Relaxed structures: amorphous Fe62Co24B14

A learned potential made each cell by melting and quenching, and DFT then relaxed it at 0 K.

A cell of the glass, with its volume free (14 B, 24 Co and 62 Fe atoms), relaxed in r2SCAN:
100
Lattice="10.276 0 0 0 10.276 0 0 0 10.276" pbc="T T T"
Fe 1.114 9.667 0.054
Co 8.561 3.265 0.168
Fe 3.245 7.937 0.212
Fe 6.364 2.145 0.28
Co 3.004 3.7 0.308
Fe 7.035 5.216 0.451
Fe 1.867 5.912 0.502
Fe 0.593 3.785 0.577
Co 9.232 8.826 0.639
Fe 9.517 6.156 0.669
Fe 4.075 1.564 0.938
B 7.686 7.415 1.036
Fe 8.066 0.796 1.233
Fe 4.434 5.716 1.176
Co 5.056 9.581 1.256
Fe 1.711 1.546 1.363
Fe 1.11 7.877 1.621
Co 4.92 3.466 2.034
B 9.355 4.285 1.992
Fe 2.733 9.703 2.15
Fe 7.386 3.424 2.341
Fe 9.584 2.167 2.36
B 2.905 2.834 2.429
Fe 2.673 4.838 2.446
Fe 6.048 7.128 2.427
Co 0.066 10.094 2.409
Fe 7.463 9.193 2.537
B 6.072 5.026 2.554
Fe 8.092 5.825 2.636
Fe 0.483 5.808 2.731
Co 9.286 7.77 2.705
Fe 6.235 1.231 2.755
Fe 3.435 7.424 2.795
Co 0.978 3.452 3.206
Co 3.92 1.319 3.291
Fe 5.249 9.279 3.585
Fe 1.622 1.273 3.776
Fe 4.439 5.445 3.89
Co 9.221 4.221 4.138
Fe 1.289 8.059 4.286
Fe 5.43 3.302 4.43
B 5.31 7.288 4.367
Fe 9.624 1.114 4.539
Fe 7.699 2.471 4.466
Fe 6.85 5.336 4.569
Fe 9.363 9.049 4.642
Fe 2.908 3.402 4.7
Co 1.816 5.572 4.676
Fe 7.287 7.804 4.674
Fe 3.21 9.684 4.693
Fe 9.45 6.47 4.783
Fe 7.332 0.072 4.978
Co 5.223 0.985 5.244
Fe 3.473 7.256 5.293
B 3.133 1.423 5.409
Fe 0.344 3.044 5.681
Fe 1.263 0.137 5.861
Fe 5.399 8.905 5.962
B 6.571 2.483 6.253
Fe 5.593 6.431 6.285
B 2.225 8.597 6.256
Fe 8.163 4.236 6.387
B 5.983 4.26 6.424
B 1.753 4.424 6.398
B 9.472 10.235 6.385
Fe 3.754 4.885 6.63
Co 8.425 1.693 6.712
Co 10.246 5.388 6.695
Fe 10.272 8.135 6.679
Fe 4.593 2.662 6.757
Co 8.082 6.82 6.766
Co 2.259 2.535 7.021
Fe 1.935 6.611 7.015
Co 7.823 9.225 7.037
Fe 3.476 0.213 7.139
Fe 6.052 0.611 7.664
Fe 0.436 0.871 7.906
Fe 3.825 8.023 7.864
Co 6.141 8.012 7.994
Co 1.717 9.073 8.135
Fe 9.79 3.05 8.221
Co 6.446 5.527 8.248
Fe 7.013 3.193 8.324
B 3.367 3.698 8.454
Fe 1.463 4.57 8.543
Fe 8.888 5.182 8.709
Fe 9.441 9.295 8.668
Fe 8.108 1.054 8.943
Co 4.329 1.972 8.886
Fe 3.573 5.875 8.952
Fe 0.593 7.161 9.123
Co 8.111 7.323 9.244
Co 1.954 2.008 9.31
B 4.94 9.027 9.4
Co 3.267 10.174 9.626
Fe 5.129 4.137 9.655
B 5.312 0.44 9.752
Fe 6.998 9.405 9.923
Fe 5.717 7.224 10.156
Fe 10.039 1.352 10.268

A cell of the glass, with its volume free (14 B, 24 Co and 62 Fe atoms), relaxed in r2SCAN:
100
Lattice="10.2578 0 0 0 10.2578 0 0 0 10.2578" pbc="T T T"
Co 7.663 3.114 0.123
Co 3.236 4.023 0.346
B 9.686 4.29 0.722
Fe 1.476 8.42 0.707
Fe 8.71 0.794 0.898
Co 10.106 6.373 0.858
Fe 6.034 7.092 0.982
Fe 0.31 2.466 1.083
Fe 9.216 8.582 1.073
Fe 7.942 5.437 1.18
Fe 4.72 2.191 1.317
Fe 5.576 4.552 1.347
Fe 2.921 0.028 1.411
Co 1.431 4.599 1.67
Fe 3.752 6.563 1.911
B 1.618 6.71 1.937
Fe 6.567 0.796 2.032
B 7.012 8.824 1.996
Fe 4.893 9.053 1.995
Fe 0.663 10.114 2.213
Fe 2.303 2.11 2.321
Fe 8.204 3.132 2.34
Fe 3.581 4.059 2.742
Co 9.716 5.017 2.925
Co 8.042 7.27 2.866
Fe 8.668 9.761 3.09
Co 2.384 8.471 3.222
Fe 4.38 0.801 3.349
Co 10.176 1.726 3.284
Fe 6.966 5.027 3.324
Fe 0.151 7.486 3.312
Co 5.88 2.935 3.389
Fe 5.67 7.185 3.573
Co 2.123 5.793 3.669
Co 6.478 9.516 3.953
Fe 7.989 1.532 4.141
B 3.66 7.039 4.134
Fe 2.152 0.717 4.27
Fe 1.424 3.391 4.27
Co 4.661 5.131 4.486
B 8.821 8.223 4.576
Co 0.222 9.445 4.649
Co 3.777 2.73 4.668
Fe 9.199 3.55 4.744
Co 4.119 9.092 4.8
Fe 8.435 6.025 4.88
Fe 5.965 1.247 5.238
Fe 0.477 5.409 5.333
B 6.344 5.873 5.356
Fe 6.773 3.833 5.548
Fe 0.222 1.351 5.637
Fe 2.069 7.264 5.571
Fe 7.079 7.803 5.568
Co 8.177 9.985 5.773
B 2.197 2.303 5.964
Fe 4.701 7.1 5.995
Fe 2.849 4.711 6.072
Fe 3.799 0.972 6.237
Fe 1.963 9.459 6.181
Fe 9.806 7.552 6.366
Fe 5.728 9.406 6.5
Fe 8.36 1.998 6.596
Co 5.118 2.877 6.861
Co 9.015 4.572 6.862
Fe 0.66 3.302 6.958
Fe 7.332 6.13 7.303
Fe 9.933 9.75 7.431
Fe 5.015 5.076 7.471
B 10.07 1.454 7.743
Fe 1.021 5.85 7.728
Fe 1.833 1.001 7.8
Fe 3.25 6.937 7.835
Fe 7.68 8.798 7.853
Fe 3.803 9.533 7.858
Fe 6.024 1.015 7.994
Fe 2.886 3.192 7.979
Fe 7.196 3.51 8.043
B 4.002 1.498 8.312
Fe 5.659 7.401 8.418
Co 1.7 8.538 8.369
B 2.93 5.062 8.591
B 5.669 9.362 8.634
Fe 8.258 0.961 8.759
Fe 9.995 7.643 8.942
Fe 9.633 2.84 9.095
Fe 9.047 5.219 9.104
Co 5.121 3.001 9.406
Co 1.108 4.252 9.53
Co 6.594 5.229 9.476
B 8.875 9.38 9.458
B 2.525 9.944 9.601
Fe 7.85 7.304 9.734
Co 0.429 0.158 9.816
Co 4.434 5.812 9.791
Fe 4.672 0.409 10.003
Fe 2.505 1.824 10.023
Fe 3.957 8.301 10.035
B 6.565 1.423 10.144
Fe 2.133 6.377 10.081
Fe 6.833 9.496 10.251

A cell of the glass, with its volume free (14 B, 24 Co and 62 Fe atoms), relaxed in r2SCAN:
100
Lattice="10.2598 0 0 0 10.2598 0 0 0 10.2598" pbc="T T T"
Co 4.725 0.123 0.193
Fe 7.959 1.067 0.354
Fe 3.914 5.073 0.46
Fe 8.369 5.429 0.729
Fe 1.76 0.344 0.751
Fe 4.932 7.434 0.808
Fe 6.892 9.216 0.79
Co 9.524 9.68 0.783
B 9.95 3.857 0.892
Fe 1.843 4.08 1.211
Co 1.038 8.15 1.345
Fe 10.041 1.789 1.45
Fe 4.755 3.035 1.456
Fe 7.603 3.291 1.529
Co 0.26 5.749 1.491
B 3.728 0.715 1.792
Fe 3.222 8.722 1.848
Fe 6.004 5.2 1.884
Co 8.923 7.7 1.929
Fe 6.239 1.183 2.02
Co 2.243 2.121 2.341
Co 2.476 6.312 2.318
Fe 6.751 7.445 2.515
Co 5.141 9.438 2.863
Fe 9.697 3.802 3.021
Fe 0.029 9.578 3.077
Fe 7.634 9.696 3.101
Fe 8.435 1.666 3.238
Fe 4.522 6.802 3.167
Fe 8.265 5.574 3.284
B 1.751 8.241 3.268
Co 4.464 1.595 3.457
Fe 0.324 6.779 3.49
Fe 6.338 3.325 3.558
Fe 4.05 4.09 3.584
Fe 2.523 10.196 3.591
Fe 1.685 4.436 3.678
Co 0.473 1.739 3.909
Co 6.19 5.592 4.212
B 3.148 5.836 4.406
Fe 8.482 7.823 4.401
Fe 3.293 8.045 4.701
Co 5.921 8.024 4.791
Fe 6.768 1.411 4.912
Fe 2.566 2.027 4.877
B 0.963 0.125 5.016
Fe 9.13 0 5.077
Fe 0.781 8.285 5.232
Fe 4.713 0.109 5.271
B 9.267 2.172 5.286
B 4.651 2.397 5.279
Fe 8.056 3.835 5.357
Co 0.494 3.7 5.516
Fe 9.636 5.824 5.61
Co 1.733 6.164 5.721
Fe 3.099 4.161 5.913
Fe 5.57 4.029 6.017
Fe 7.238 6.058 6.129
Fe 4.45 6.272 6.183
Co 6.861 9.605 6.24
Fe 2.581 9.989 6.201
B 4.584 8.417 6.33
Fe 0.705 1.527 6.564
Co 8.676 8.004 6.657
Fe 8.315 1.164 6.9
Fe 3.577 1.848 7.075
Co 5.918 1.774 7.131
B 0.768 4.944 7.127
Fe 0.197 9.546 7.117
Fe 2.571 7.935 7.394
Fe 9.496 3.334 7.501
Co 6.331 7.742 7.575
Co 7.119 3.771 7.733
B 5.973 5.555 7.729
Fe 0.367 6.998 7.744
Co 1.817 3.225 7.774
Fe 4.543 9.716 7.831
Co 2.562 5.564 7.972
Fe 4.419 3.96 8.349
Fe 8.382 5.749 8.27
Co 2.191 0.487 8.52
B 7.716 1.942 8.622
Fe 4.512 6.766 8.73
Fe 6.633 0.107 8.767
B 4.643 1.298 8.769
Co 8.546 8.998 8.812
Fe 9.718 0.885 8.909
Fe 0.359 4.917 9.303
Fe 0.896 8.947 9.295
B 5.495 8.635 9.397
B 2.453 4.184 9.482
Co 8.646 3.34 9.691
Fe 3.27 8.743 9.689
Fe 6.057 2.436 9.764
Fe 0.877 2.564 9.795
Fe 6.299 4.839 9.777
Fe 7.042 7.162 9.844
Fe 3.291 2.277 9.995
Fe 2.051 6.647 10.004
Fe 9.63 7.232 9.982

A cell of the glass, with its volume free (14 B, 24 Co and 62 Fe atoms), relaxed in r2SCAN:
100
Lattice="10.2533 0 0 0 10.2533 0 0 0 10.2533" pbc="T T T"
B 5.301 5.352 0.072
Co 0.728 5.759 0.051
B 10.011 7.71 0.112
Fe 1.782 8.02 0.188
Co 7.907 2.309 0.29
Co 3.398 6.143 0.298
Co 4.206 8.342 0.52
Co 1.818 3.747 0.572
Co 8.7 6.188 0.563
Fe 6.664 9.818 0.618
Fe 6.207 7.18 0.713
Co 4.388 3.825 0.903
Fe 2.962 1.809 1.201
Co 6.905 4.495 1.19
Fe 5.703 1.827 1.266
Fe 0.344 1.475 1.484
Fe 9.673 3.998 1.523
Fe 8.396 8.296 1.535
Fe 0.225 9.278 1.783
Co 2.421 9.932 1.854
Fe 8.231 0.708 1.992
Fe 0.393 6.878 2.164
B 7.44 2.726 2.323
Fe 2.129 5.269 2.263
B 5.111 7.766 2.337
Fe 4.728 9.886 2.283
Fe 4.515 5.659 2.51
B 8.817 5.712 2.469
B 3.394 3.593 2.555
Fe 2.962 7.772 2.575
Fe 6.776 6.385 2.835
Co 1.486 2.975 2.967
Fe 5.566 3.422 3.158
Fe 6.766 8.898 3.158
Fe 3.799 1.667 3.357
Fe 9.232 2.35 3.515
Co 7.896 4.359 3.606
Fe 1.063 0.751 3.688
Fe 0.135 4.862 3.782
Fe 8.922 7.342 3.767
B 3.009 9.877 3.789
Co 9.125 9.869 3.82
Fe 6.705 1.208 3.874
Fe 1.101 8.547 4.099
Co 2.313 6.381 4.39
Fe 4.828 7.55 4.366
Fe 3.083 4.021 4.593
Co 4.894 10.058 4.655
Fe 5.448 5.079 4.788
B 0.322 6.724 4.841
B 9.256 3.73 5.125
Fe 7.054 6.852 5.141
Co 0.751 2.661 5.277
Co 7.287 9.259 5.385
Fe 2.694 1.158 5.459
Fe 4.884 2.288 5.457
Fe 7.224 3.083 5.492
Fe 2.983 8.818 5.642
Fe 8.876 1.212 5.675
Fe 9.021 5.724 5.847
Fe 9.328 8.254 5.984
Co 0.642 10.028 5.962
Fe 1.048 5.027 6.097
Fe 3.52 6.333 6.388
B 4.257 0.224 6.454
Fe 6.363 0.724 6.641
B 5.669 6.261 6.553
Fe 1.261 7.451 6.565
Fe 5.289 8.409 6.634
Fe 2.474 3.189 6.862
Fe 4.788 4.297 6.908
Co 9.507 3.592 7.115
Fe 7.181 4.763 7.194
B 6.164 2.752 7.273
Co 7.428 7.412 7.337
Co 2.484 0.222 7.649
Fe 0.313 1.347 7.639
Fe 8.365 9.896 7.6
Fe 4.33 1.913 7.82
B 4.743 10.085 8.005
Fe 8.04 2.145 8.082
Co 9.623 6.3 8.226
Co 2.121 6.324 8.399
Fe 3.24 8.392 8.365
Fe 0.382 8.816 8.416
Fe 1.019 4.275 8.496
Fe 4.841 6.443 8.516
Fe 3.538 4.267 8.958
Fe 5.873 8.694 8.951
Co 6.161 1.06 9.111
Fe 2.263 2.112 9.117
Fe 6.008 3.599 9.209
Fe 7.024 5.93 9.209
Fe 8.709 4.315 9.334
Fe 8.219 8.166 9.378
Fe 10.138 2.471 9.662
B 4.363 2.317 9.845
Co 1.386 0.121 9.902
Fe 3.967 0.205 9.92
Fe 9.15 0.188 9.866
